Relaxed point defects in Ag2CuPSe4 (I-4)

Each is one defect in a periodic cell, named by the atoms that it adds and removes. Nearby atoms may have rearranged, and its site needn't be the most stable one. Unless it was free, the lattice is the bulk crystal's, which may come from another functional.

One interstitial Ni atom (Ag12Cu6NiP6Se24, charge +1, atomic moments summing to 0.9 μB), loosely relaxed in r2SCAN:
49
Lattice="-8.908 2.9693 -5.2904 -2.9693 8.908 5.2904 2.9693 8.908 -5.2904" pbc="T T T"
Ag -5.861 9.032 -7.988
Se -7.41 7.188 -6.695
Se -7.481 13.117 -6.705
Se -4.309 10.703 -6.586
Cu -6.024 17.6 -5.491
Cu -5.933 5.837 -5.374
Ag -2.969 8.795 -5.267
Cu -0.034 11.564 -5.325
Cu -6.029 11.821 -5.329
Ag -8.868 8.742 -5.227
Ag -8.943 14.672 -5.213
Ag -8.645 20.299 -4.936
Se -4.787 13.452 -4.065
Se -4.76 7.438 -3.97
Se -7.227 16.202 -3.986
Se -7.156 4.375 -3.906
Se 1.087 7.47 -3.921
Se -7.174 10.261 -3.932
Se -1.345 10.283 -3.83
P -5.949 2.912 -2.716
Ag -8.998 6.12 -2.711
Ag -2.793 6.085 -2.701
P -5.936 8.872 -2.678
Ag -8.892 12.079 -2.721
P -5.939 14.856 -2.721
P -0.041 8.926 -2.601
Ag -3.05 12.054 -2.614
Ni -2.1 3.261 -2.317
Se -4.546 16.197 -1.579
Se -4.37 4.048 -1.482
Se -10.399 10.099 -1.518
Se -4.547 10.118 -1.412
Se -7.241 7.595 -1.348
Se -7.21 13.609 -1.332
Se -1.336 13.647 -1.304
Se -1.337 7.731 -1.2
Se -1.221 1.509 -1.07
Cu -2.944 15.077 -0.305
Ag -5.78 5.783 -0.004
Cu -3.084 8.853 -0.033
Ag -5.883 11.707 0.246
Se -4.127 13.412 1.137
Se -1.928 4.529 1.223
Se -7.876 10.377 1.176
Se -1.943 10.49 1.336
Se -4.263 7.362 1.391
Ag -5.88 9.368 2.532
P -3.007 5.945 2.592
P -2.961 12.016 2.636
